Relaxed structures: I4/mmm Ba4As2O(001) on Fm-3m CaS(100)

5 cells of Ba4As2O(001) on 9 of CaS(100), with [120] along [011]; the film is strained by +5.0% and +5.0% in the plane and −2.6% along its normal. The learned potential PET-MAD placed the film on the substrate, for up to three pairs of terminations. DFT then relaxed up to 6 Å on each side of the interface, with the rest of the substrate held and the rest of the film rigid, and the same atoms of each slab alone.

The interface (30 As, 60 Ba, 63 Ca, 15 O and 63 S atoms), relaxed in r2SCAN+rVV10:
231
Lattice="12.0579 0 0 0 12.0579 0 0 0 56" pbc="T T F"
S 2.013 2.008 6.669
S 6.032 2.008 6.669
S 10.051 2.008 6.669
S 2.013 6.027 6.669
S 6.032 6.027 6.669
S 10.051 6.027 6.669
S 2.013 10.046 6.669
S 6.032 10.046 6.669
S 10.051 10.046 6.669
Ca 0.003 4.017 6.75
Ca 4.023 4.017 6.75
Ca 8.042 4.017 6.75
Ca 0.003 8.036 6.75
Ca 4.023 8.036 6.75
Ca 8.042 8.036 6.75
Ca 0.003 12.055 6.75
Ca 4.023 12.055 6.75
Ca 8.042 12.055 6.75
S 0 -0.001 9.544
S 4.02 -0.001 9.544
S 8.039 -0.001 9.544
Ca 2.012 2.009 9.509
Ca 6.031 2.009 9.509
Ca 10.05 2.009 9.509
S 0 4.019 9.544
S 4.02 4.019 9.544
S 8.039 4.019 9.544
Ca 2.012 6.028 9.509
Ca 6.031 6.028 9.509
Ca 10.05 6.028 9.509
S 0 8.038 9.544
S 4.02 8.038 9.544
S 8.039 8.038 9.544
Ca 2.012 10.047 9.509
Ca 6.031 10.047 9.509
Ca 10.05 10.047 9.509
Ca 0 0 12.367
Ca 4.019 0 12.367
Ca 8.039 0 12.367
S 2.01 2.01 12.367
S 6.029 2.01 12.367
S 10.048 2.01 12.367
Ca 0 4.019 12.367
Ca 4.019 4.019 12.367
Ca 8.039 4.019 12.367
S 2.01 6.029 12.367
S 6.029 6.029 12.367
S 10.048 6.029 12.367
Ca 0 8.039 12.367
Ca 4.019 8.039 12.367
Ca 8.039 8.039 12.367
S 2.01 10.048 12.367
S 6.029 10.048 12.367
S 10.048 10.048 12.367
S 0 0 15.209
S 4.019 0 15.209
S 8.039 0 15.209
Ca 2.01 2.01 15.209
Ca 6.029 2.01 15.209
Ca 10.048 2.01 15.209
S 0 4.019 15.209
S 4.019 4.019 15.209
S 8.039 4.019 15.209
Ca 2.01 6.029 15.209
Ca 6.029 6.029 15.209
Ca 10.048 6.029 15.209
S 0 8.039 15.209
S 4.019 8.039 15.209
S 8.039 8.039 15.209
Ca 2.01 10.048 15.209
Ca 6.029 10.048 15.209
Ca 10.048 10.048 15.209
Ca 0 0 18.051
Ca 4.019 0 18.051
Ca 8.039 0 18.051
S 2.01 2.01 18.051
S 6.029 2.01 18.051
S 10.048 2.01 18.051
Ca 0 4.019 18.051
Ca 4.019 4.019 18.051
Ca 8.039 4.019 18.051
S 2.01 6.029 18.051
S 6.029 6.029 18.051
S 10.048 6.029 18.051
Ca 0 8.039 18.051
Ca 4.019 8.039 18.051
Ca 8.039 8.039 18.051
S 2.01 10.048 18.051
S 6.029 10.048 18.051
S 10.048 10.048 18.051
S 0.002 0.045 20.834
S 8.007 4.008 20.822
S 8.03 0.018 20.944
Ca 2.068 2.037 20.893
Ca 6.006 1.976 20.919
Ca 10.022 2.013 20.922
S 0.033 3.989 20.927
S 4.038 4.055 20.913
Ca 2 6.031 20.904
Ca 10.079 5.98 20.892
Ca 6.02 6.079 20.863
S 8.09 8.041 20.868
S 12.021 8.02 20.904
S 4.004 8.06 20.888
Ca 1.971 10.024 20.859
Ca 6.077 10.049 20.902
Ca 10.035 10.092 20.901
S 4.025 12.019 20.856
Ca 0.064 0.108 23.528
Ca 7.899 4.023 23.497
S 6.094 6.17 23.64
Ca 8.19 7.979 23.633
S 1.872 10.052 23.621
Ca 3.987 11.889 23.596
S 2.182 1.967 23.737
S 10.042 5.852 23.718
Ca 11.957 8.015 23.749
Ca 3.955 8.117 23.704
S 10.082 10.139 23.748
S 5.914 2.01 23.81
S 10.014 2.079 23.822
Ca 0.132 3.888 23.831
Ca 4.138 4.203 23.782
S 1.991 6.072 23.777
S 6.08 9.988 23.751
Ca 7.984 0.092 24.136
Ba 9.647 4.119 26.634
Ba 3.963 1.884 26.676
Ba 10.931 10.679 26.738
Ba 6.309 9.177 26.784
Ba 1.891 6.211 26.903
As 5.01 4.95 27.249
As 7.875 0.065 27.268
As 0.57 3.078 27.264
As 10.315 7.567 27.312
As 3.144 9.873 27.324
Ba 1.718 0.298 29.32
Ba 6.638 2.71 29.283
O 9.017 3.964 29.267
Ba 7.729 6.327 29.287
O 4.125 1.535 29.388
Ba 10.211 1.509 29.445
O 11.381 11.161 29.445
Ba 0.626 8.792 29.544
O 6.572 8.756 29.534
Ba 4.194 7.546 29.6
Ba 5.316 11.243 29.608
Ba 2.964 3.922 29.744
Ba 11.402 5.215 29.717
O 1.756 6.373 29.681
Ba 8.947 9.913 29.718
As 7.781 0.327 31.794
As 0.546 2.739 31.794
As 5.37 5.15 31.794
As 10.193 7.562 31.794
As 2.958 9.973 31.794
Ba 4.162 1.532 32.471
Ba 8.985 3.944 32.471
Ba 1.75 6.355 32.471
Ba 6.573 8.767 32.471
Ba 11.396 11.179 32.471
Ba 7.778 0.326 35.02
Ba 0.543 2.738 35.02
Ba 5.367 5.15 35.02
Ba 10.19 7.561 35.02
Ba 2.955 9.973 35.02
As 4.163 1.533 35.699
As 8.986 3.945 35.699
As 1.752 6.356 35.699
As 6.575 8.768 35.699
As 11.398 11.179 35.699
Ba 1.751 0.327 37.945
O 7.781 0.329 37.944
Ba 10.193 1.531 37.944
O 0.546 2.74 37.944
Ba 6.574 2.738 37.945
Ba 2.959 3.943 37.944
Ba 11.397 5.15 37.945
O 5.369 5.152 37.944
Ba 7.782 6.354 37.944
Ba 4.162 7.561 37.945
O 10.193 7.563 37.944
Ba 0.547 8.766 37.944
O 2.958 9.975 37.944
Ba 8.986 9.973 37.945
Ba 5.37 11.178 37.944
As 4.164 1.533 40.193
As 8.987 3.944 40.193
As 1.752 6.356 40.193
As 6.575 8.768 40.193
As 11.398 11.179 40.193
Ba 7.779 0.326 40.869
Ba 0.544 2.738 40.869
Ba 5.367 5.15 40.869
Ba 10.19 7.561 40.869
Ba 2.956 9.973 40.869
Ba 4.161 1.532 43.419
Ba 8.984 3.944 43.419
Ba 1.749 6.355 43.419
Ba 6.572 8.767 43.419
Ba 11.395 11.178 43.419
As 7.781 0.327 44.097
As 0.546 2.739 44.097
As 5.369 5.15 44.097
As 10.192 7.562 44.097
As 2.957 9.974 44.097
Ba 1.751 0.322 46.478
Ba 10.191 1.535 46.477
Ba 6.575 2.733 46.478
Ba 2.956 3.947 46.477
Ba 11.398 5.145 46.478
Ba 7.779 6.358 46.477
Ba 4.163 7.556 46.478
Ba 0.544 8.77 46.477
Ba 8.986 9.968 46.478
Ba 5.367 11.182 46.477
O 4.17 1.534 46.776
O 8.993 3.946 46.776
O 1.758 6.357 46.776
O 6.581 8.769 46.776
O 11.404 11.181 46.776
As 7.782 0.31 48.629
As 0.547 2.722 48.629
As 5.371 5.133 48.629
As 10.194 7.545 48.629
As 2.959 9.956 48.629
Ba 4.161 1.548 49.306
Ba 8.984 3.96 49.306
Ba 1.749 6.372 49.306
Ba 6.572 8.783 49.306
Ba 11.395 11.195 49.306

The strained slab of I4/mmm Ba4As2O(001) alone (30 As, 60 Ba and 15 O atoms), relaxed in r2SCAN+rVV10:
105
Lattice="12.0579 0 0 0 12.0579 0 0 0 35.84" pbc="T T F"
Ba 3.935 1.967 6.591
Ba 9.535 4.196 6.573
Ba 11.077 10.771 6.618
Ba 6.395 8.991 6.661
Ba 1.878 6.316 6.762
As 7.881 0.076 7.274
As 0.634 2.969 7.271
As 5.173 5.117 7.297
As 10.263 7.507 7.284
As 2.999 9.858 7.317
O 4.147 1.582 9.101
O 9.053 3.958 9.052
O 11.379 11.14 9.136
Ba 6.667 2.697 9.208
O 6.563 8.773 9.213
Ba 1.724 0.311 9.26
Ba 10.215 1.499 9.331
Ba 7.722 6.318 9.302
O 1.765 6.366 9.403
Ba 5.317 11.255 9.406
Ba 4.181 7.586 9.531
Ba 0.59 8.78 9.488
Ba 2.998 3.962 9.634
Ba 11.434 5.188 9.603
Ba 8.941 9.922 9.566
As 7.792 0.334 11.8
As 0.557 2.746 11.8
As 5.38 5.157 11.8
As 10.203 7.569 11.8
As 2.969 9.98 11.8
Ba 4.172 1.54 12.476
Ba 8.995 3.951 12.476
Ba 1.761 6.363 12.476
Ba 6.584 8.774 12.476
Ba 11.407 11.186 12.476
Ba 7.789 0.334 15.026
Ba 0.554 2.745 15.026
Ba 5.377 5.157 15.026
Ba 10.2 7.568 15.026
Ba 2.966 9.98 15.026
As 4.174 1.54 15.704
As 8.997 3.952 15.704
As 1.762 6.363 15.704
As 6.586 8.775 15.704
As 11.409 11.187 15.704
O 7.792 0.336 17.949
Ba 10.204 1.538 17.949
O 0.557 2.747 17.949
Ba 2.969 3.95 17.949
O 5.38 5.159 17.949
Ba 7.793 6.361 17.949
O 10.203 7.571 17.949
Ba 0.558 8.773 17.949
O 2.969 9.982 17.949
Ba 5.381 11.185 17.949
Ba 1.762 0.334 17.951
Ba 6.585 2.745 17.951
Ba 11.408 5.157 17.951
Ba 4.173 7.569 17.951
Ba 8.996 9.98 17.951
As 4.174 1.54 20.198
As 8.998 3.951 20.198
As 1.763 6.363 20.198
As 6.586 8.775 20.198
As 11.409 11.186 20.198
Ba 7.79 0.334 20.875
Ba 0.555 2.745 20.875
Ba 5.378 5.157 20.875
Ba 10.201 7.568 20.875
Ba 2.966 9.98 20.875
Ba 4.171 1.539 23.424
Ba 8.995 3.951 23.424
Ba 1.76 6.363 23.424
Ba 6.583 8.774 23.424
Ba 11.406 11.186 23.424
As 7.791 0.335 24.103
As 0.557 2.746 24.103
As 5.38 5.158 24.103
As 10.203 7.569 24.103
As 2.968 9.981 24.103
Ba 1.762 0.329 26.483
Ba 10.201 1.542 26.483
Ba 6.585 2.74 26.483
Ba 2.967 3.954 26.483
Ba 11.409 5.152 26.483
Ba 7.79 6.366 26.483
Ba 4.174 7.564 26.483
Ba 0.555 8.777 26.483
Ba 8.997 9.975 26.483
Ba 5.378 11.189 26.483
O 4.18 1.542 26.781
O 9.003 3.953 26.781
O 1.769 6.365 26.781
O 6.592 8.776 26.781
O 11.415 11.188 26.781
As 7.793 0.317 28.635
As 0.558 2.729 28.635
As 5.381 5.14 28.635
As 10.205 7.552 28.635
As 2.97 9.963 28.635
Ba 4.171 1.556 29.312
Ba 8.995 3.967 29.312
Ba 1.76 6.379 29.312
Ba 6.583 8.79 29.312
Ba 11.406 11.202 29.312
